Relaxed structures from a DFT study of CN adsorbed on α-cristobalite SiO2(101) with 4.9 single silanols per nm²

They can include metastable forms and reference structures, such as a clean host or a free molecule. Learned potentials proposed many of the starting structures, and made any amorphous part.

A slab (CH16NO64Si32, net moment 1 μB), relaxed in r2SCAN+rVV10 with the first 40 atoms held:
114
Lattice="12.8567 0 0 -2.0524 12.6918 0 0 0 25" pbc="T T F"
H 7.08 2.814 5
H 3.353 5.987 5
H -0.375 9.16 5
H 8.755 12.333 5
H 1.73 0.184 5.474
H 10.859 3.357 5.474
H 7.132 6.53 5.474
H 3.405 9.703 5.474
O 5.86 1.102 6.332
O 2.133 4.275 6.332
O 11.262 7.448 6.332
O 7.535 10.621 6.332
Si 6.589 2.542 6.355
Si 2.862 5.715 6.355
Si -0.866 8.888 6.355
Si 8.264 12.061 6.355
Si 2.254 0.294 6.843
O 9.267 0.518 6.773
Si 11.383 3.467 6.843
O 5.539 3.691 6.773
Si 7.656 6.64 6.843
O 1.812 6.864 6.773
Si 3.929 9.813 6.843
O 10.941 10.037 6.773
O 0 2.816 6.898
O 9.129 5.989 6.898
O 5.402 9.162 6.898
O 1.675 12.335 6.898
Si 5.232 0.017 7.345
O 2.383 1.84 7.29
Si 1.505 3.19 7.345
O 11.512 5.013 7.29
Si 10.634 6.363 7.345
O 7.785 8.186 7.29
Si 6.907 9.536 7.345
O 4.058 11.358 7.29
O 7.806 2.577 7.414
O 4.078 5.75 7.414
O 0.351 8.923 7.414
O 9.48 12.096 7.414
Si 10.783 11.24 7.85
Si 9.106 1.72 7.856
O 10.408 2.675 7.863
Si 5.376 4.891 7.852
O 6.679 5.848 7.864
Si 1.648 8.064 7.851
O 2.954 9.016 7.865
O -0.774 12.195 7.864
O 5.257 0.659 8.822
O 1.538 3.84 8.818
O 10.652 7.011 8.823
O 6.913 10.149 8.84
O 5.176 4.305 9.342
O 1.421 7.493 9.344
O 8.927 1.157 9.361
O 10.611 10.668 9.353
O 0.092 2.161 10.216
O 9.214 5.33 10.229
O 1.805 11.647 10.241
Si 4.605 0.394 10.269
Si 0.872 3.579 10.258
Si 10.005 6.74 10.27
O 5.45 8.534 10.328
Si 6.266 9.931 10.3
O 3.562 1.579 10.612
O -0.153 4.776 10.601
O 8.979 7.941 10.634
O 5.287 11.16 10.654
Si 9.416 1.369 10.894
Si 5.664 4.499 10.874
Si 1.935 7.66 10.87
Si -1.74 10.89 10.877
O 3.4 7.011 11.032
O 10.889 0.752 11.125
O 7.142 3.89 11.084
O -0.277 10.267 11.125
O 9.535 2.934 11.277
O 5.782 6.062 11.258
O 2.086 9.219 11.277
O -1.635 12.451 11.26
O 5.767 0.435 11.388
Si 12.434 1.134 11.366
O 2.034 3.592 11.383
Si 8.674 4.296 11.364
O 11.167 6.763 11.388
Si 4.921 7.42 11.388
O 7.455 9.919 11.404
Si 1.277 10.614 11.381
Si 3.345 2.718 11.747
Si 8.806 9.112 11.728
O 4.628 3.699 11.825
Si -0.377 5.891 11.757
O 0.896 6.886 11.838
O 10.057 10.111 11.826
Si 5.043 12.297 11.793
O 8.372 0.596 11.855
O -0.199 1.832 12.822
O 8.821 5.01 12.82
O 1.498 11.294 12.843
O 5.147 7.925 12.909
H 0.701 1.78 13.175
O 2.979 2.022 13.172
H 9.71 5.036 13.199
O -0.727 5.17 13.17
O 8.701 8.387 13.224
H 4.966 8.831 13.173
H 2.397 11.267 13.198
O 4.681 11.626 13.218
H -0.396 4.276 13.312
H 8.245 7.534 13.27
H 3.406 1.187 13.389
H 5.399 11.28 13.793
C 7.507 9.509 14.579
N 6.69 10.333 14.55

A slab (CH16NO64Si32, net moment 1 μB), relaxed in r2SCAN+rVV10 with the first 40 atoms held:
114
Lattice="12.8567 0 0 -2.0524 12.6918 0 0 0 25" pbc="T T F"
H 7.08 2.814 5
H 3.353 5.987 5
H -0.375 9.16 5
H 8.755 12.333 5
H 1.73 0.184 5.474
H 10.859 3.357 5.474
H 7.132 6.53 5.474
H 3.405 9.703 5.474
O 5.86 1.102 6.332
O 2.133 4.275 6.332
O 11.262 7.448 6.332
O 7.535 10.621 6.332
Si 6.589 2.542 6.355
Si 2.862 5.715 6.355
Si -0.866 8.888 6.355
Si 8.264 12.061 6.355
Si 2.254 0.294 6.843
O 9.267 0.518 6.773
Si 11.383 3.467 6.843
O 5.539 3.691 6.773
Si 7.656 6.64 6.843
O 1.812 6.864 6.773
Si 3.929 9.813 6.843
O 10.941 10.037 6.773
O 0 2.816 6.898
O 9.129 5.989 6.898
O 5.402 9.162 6.898
O 1.675 12.335 6.898
Si 5.232 0.017 7.345
O 2.383 1.84 7.29
Si 1.505 3.19 7.345
O 11.512 5.013 7.29
Si 10.634 6.363 7.345
O 7.785 8.186 7.29
Si 6.907 9.536 7.345
O 4.058 11.358 7.29
O 7.806 2.577 7.414
O 4.078 5.75 7.414
O 0.351 8.923 7.414
O 9.48 12.096 7.414
Si 9.104 1.72 7.848
Si 1.648 8.062 7.848
O 10.41 2.671 7.864
Si 5.38 4.892 7.852
O 6.679 5.85 7.861
O 2.948 9.023 7.867
Si 10.778 11.239 7.853
O -0.771 12.189 7.865
O 5.229 0.624 8.842
O 1.552 3.827 8.824
O 10.68 7.019 8.816
O 6.916 10.177 8.826
O 8.888 1.153 9.341
O 5.212 4.312 9.348
O 1.442 7.457 9.333
O 10.577 10.688 9.36
O 9.258 5.325 10.207
Si 4.632 0.459 10.328
O 0.158 2.133 10.253
Si 0.909 3.567 10.274
Si 10.022 6.75 10.259
O 5.46 8.551 10.274
Si 6.271 9.952 10.288
O 1.732 11.756 10.397
O -0.146 4.748 10.595
O 8.994 7.942 10.605
O 5.281 11.174 10.645
O 3.641 1.683 10.663
Si 9.438 1.353 10.85
Si 5.727 4.554 10.867
Si 1.952 7.619 10.858
Si 11.064 10.853 10.895
O 10.907 0.702 10.986
O 7.194 3.921 11.098
O 3.429 7.019 11.054
O -0.316 10.214 11.075
O 9.586 2.917 11.234
O 5.858 6.127 11.202
O 2.06 9.2 11.222
Si 8.741 4.288 11.348
O -1.657 12.403 11.344
O 5.821 0.452 11.41
Si 12.424 1.103 11.355
O 2.065 3.629 11.401
O 11.188 6.761 11.382
Si 4.955 7.457 11.363
O 7.456 9.934 11.387
Si 1.227 10.565 11.352
Si -0.37 5.869 11.743
O 8.426 0.598 11.849
Si 3.415 2.822 11.802
O 4.68 3.819 11.849
O 0.916 6.852 11.832
Si 8.759 9.057 11.759
O 10.038 10.05 11.848
Si 5.098 12.303 11.803
O -0.28 1.876 12.779
O 8.957 4.984 12.807
O 5.036 8.064 12.861
O 1.57 11.066 12.897
H 9.856 4.94 13.161
O -0.721 5.138 13.155
H 5.905 8.279 13.218
O 8.439 8.332 13.176
O 3.245 2.168 13.273
H -0.393 4.237 13.269
H 8.69 7.406 13.269
O 4.96 11.654 13.274
H 4.158 11.155 13.454
H -0.145 1.344 13.583
H 2.351 1.965 13.559
N 0.88 0.348 14.804
H 0.575 11.679 14.885
C -0.272 12.333 14.874

A slab (CH16NO64Si32, net moment 1 μB), relaxed in r2SCAN+rVV10 with the first 40 atoms held:
114
Lattice="12.8567 0 0 -2.0524 12.6918 0 0 0 25" pbc="T T F"
H 7.08 2.814 5
H 3.353 5.987 5
H -0.375 9.16 5
H 8.755 12.333 5
H 1.73 0.184 5.474
H 10.859 3.357 5.474
H 7.132 6.53 5.474
H 3.405 9.703 5.474
O 5.86 1.102 6.332
O 2.133 4.275 6.332
O 11.262 7.448 6.332
O 7.535 10.621 6.332
Si 6.589 2.542 6.355
Si 2.862 5.715 6.355
Si -0.866 8.888 6.355
Si 8.264 12.061 6.355
Si 2.254 0.294 6.843
O 9.267 0.518 6.773
Si 11.383 3.467 6.843
O 5.539 3.691 6.773
Si 7.656 6.64 6.843
O 1.812 6.864 6.773
Si 3.929 9.813 6.843
O 10.941 10.037 6.773
O 0 2.816 6.898
O 9.129 5.989 6.898
O 5.402 9.162 6.898
O 1.675 12.335 6.898
Si 5.232 0.017 7.345
O 2.383 1.84 7.29
Si 1.505 3.19 7.345
O 11.512 5.013 7.29
Si 10.634 6.363 7.345
O 7.785 8.186 7.29
Si 6.907 9.536 7.345
O 4.058 11.358 7.29
O 7.806 2.577 7.414
O 4.078 5.75 7.414
O 0.351 8.923 7.414
O 9.48 12.096 7.414
Si 10.774 11.237 7.85
Si 9.108 1.72 7.854
O 10.408 2.677 7.862
Si 5.378 4.891 7.85
O 6.678 5.849 7.863
Si 1.652 8.067 7.856
O 2.954 9.021 7.864
O -0.774 12.186 7.866
O 5.246 0.635 8.836
O 1.529 3.837 8.822
O 10.662 7.019 8.816
O 6.927 10.16 8.825
O 5.194 4.306 9.345
O 10.524 10.667 9.339
O 8.937 1.162 9.36
O 1.48 7.517 9.37
O 0.103 2.163 10.247
O 9.168 5.382 10.214
Si 9.971 6.788 10.249
Si 4.594 0.433 10.296
Si 0.863 3.593 10.266
O 5.408 8.627 10.342
Si 6.248 10.015 10.274
O 1.716 11.73 10.316
O 5.297 11.292 10.512
O 3.6 1.67 10.604
O -0.168 4.795 10.593
O 8.96 8.002 10.575
Si 9.414 1.405 10.891
Si 5.666 4.558 10.874
Si 1.914 7.721 10.919
Si 11.034 10.856 10.862
O -0.354 10.208 11.005
O 7.134 3.955 11.149
O 10.879 0.786 11.153
O 9.535 2.979 11.235
O 5.778 6.141 11.18
O 3.387 7.127 11.21
O 2.013 9.283 11.336
O -1.674 12.416 11.252
O 5.753 0.457 11.424
Si 12.436 1.122 11.384
O 2.021 3.635 11.395
Si 8.682 4.341 11.364
O 11.126 6.784 11.383
Si 4.939 7.498 11.404
O 7.428 10.013 11.379
Si 1.151 10.649 11.38
Si -0.413 5.916 11.738
Si 8.718 9.112 11.733
Si 3.353 2.788 11.752
O 4.609 3.806 11.84
O 0.854 6.917 11.839
O 10.011 10.078 11.848
Si 5.061 12.325 11.75
O 8.352 0.667 11.856
O -0.17 1.794 12.847
O 8.916 5.038 12.82
O 1.248 11.364 12.84
O 5.206 8.042 12.931
O 8.321 8.358 13.125
N 4.919 11.368 13.127
H 0.739 1.756 13.175
O 3.01 2.069 13.171
H 9.82 4.986 13.164
O -0.774 5.194 13.153
H 6.142 8.17 13.161
H -0.378 4.335 13.333
H 8.688 7.48 13.277
H 3.467 1.247 13.379
H 1.503 10.831 13.598
H 4.313 9.137 13.945
C 4.055 11.013 13.943
O 3.791 9.83 14.44

A slab (CH16NO64Si32, net moment 1 μB), relaxed in r2SCAN+rVV10 with the first 40 atoms held:
114
Lattice="12.8567 0 0 -2.0524 12.6918 0 0 0 25" pbc="T T F"
H 7.08 2.814 5
H 3.353 5.987 5
H -0.375 9.16 5
H 8.755 12.333 5
H 1.73 0.184 5.474
H 10.859 3.357 5.474
H 7.132 6.53 5.474
H 3.405 9.703 5.474
O 5.86 1.102 6.332
O 2.133 4.275 6.332
O 11.262 7.448 6.332
O 7.535 10.621 6.332
Si 6.589 2.542 6.355
Si 2.862 5.715 6.355
Si -0.866 8.888 6.355
Si 8.264 12.061 6.355
Si 2.254 0.294 6.843
O 9.267 0.518 6.773
Si 11.383 3.467 6.843
O 5.539 3.691 6.773
Si 7.656 6.64 6.843
O 1.812 6.864 6.773
Si 3.929 9.813 6.843
O 10.941 10.037 6.773
O 0 2.816 6.898
O 9.129 5.989 6.898
O 5.402 9.162 6.898
O 1.675 12.335 6.898
Si 5.232 0.017 7.345
O 2.383 1.84 7.29
Si 1.505 3.19 7.345
O 11.512 5.013 7.29
Si 10.634 6.363 7.345
O 7.785 8.186 7.29
Si 6.907 9.536 7.345
O 4.058 11.358 7.29
O 7.806 2.577 7.414
O 4.078 5.75 7.414
O 0.351 8.923 7.414
O 9.48 12.096 7.414
Si 9.109 1.721 7.848
Si 5.378 4.889 7.848
O 10.407 2.68 7.861
O 6.676 5.851 7.864
Si 1.652 8.064 7.855
O 2.954 9.021 7.864
Si 10.775 11.237 7.853
O -0.775 12.188 7.864
O 5.259 0.637 8.834
O 1.53 3.837 8.822
O 10.664 7.022 8.815
O 6.886 10.178 8.827
O 8.943 1.15 9.346
O 5.193 4.281 9.333
O 10.536 10.67 9.346
O 1.492 7.482 9.357
O 9.158 5.395 10.209
Si 9.975 6.791 10.249
Si 4.59 0.429 10.286
O 0.103 2.168 10.25
Si 0.867 3.595 10.268
O 5.43 8.604 10.342
Si 6.243 10.012 10.293
O 1.699 11.735 10.28
O 3.596 1.669 10.585
O -0.158 4.8 10.597
O 8.969 8.01 10.577
O 5.257 11.234 10.642
Si 9.424 1.413 10.871
Si 5.675 4.519 10.859
Si 1.92 7.717 10.903
Si 11.047 10.862 10.872
O -0.344 10.219 11.03
O 10.881 0.782 11.145
O 7.147 3.927 11.131
O 5.787 6.108 11.145
O 9.565 2.99 11.194
O 3.393 7.116 11.219
Si 8.691 4.335 11.348
O 2.032 9.286 11.252
O -1.669 12.424 11.259
O 5.73 0.444 11.43
Si 12.435 1.126 11.386
O 2.03 3.636 11.394
O 11.128 6.782 11.383
Si 4.95 7.457 11.366
O 7.436 10.011 11.379
Si 1.175 10.652 11.368
Si 3.354 2.773 11.745
Si -0.406 5.923 11.741
Si 8.728 9.117 11.735
O 8.341 0.709 11.825
O 4.619 3.783 11.836
O 0.859 6.929 11.834
Si 5.055 12.361 11.807
O 10.018 10.082 11.854
O -0.18 1.801 12.848
O 8.915 5.016 12.812
O 1.341 11.323 12.834
O 5.272 7.957 12.917
O 8.305 8.365 13.124
H 0.723 1.748 13.189
O 3.01 2.045 13.158
H 9.815 4.962 13.163
O -0.761 5.205 13.158
H 6.183 8.181 13.183
H -0.36 4.349 13.344
H 8.704 7.507 13.309
O 5.008 11.735 13.287
H 3.448 1.209 13.353
H 1.774 10.771 13.508
H 4.312 11.121 13.55
C 3.902 8.762 14.237
N 3.108 9.611 14.235
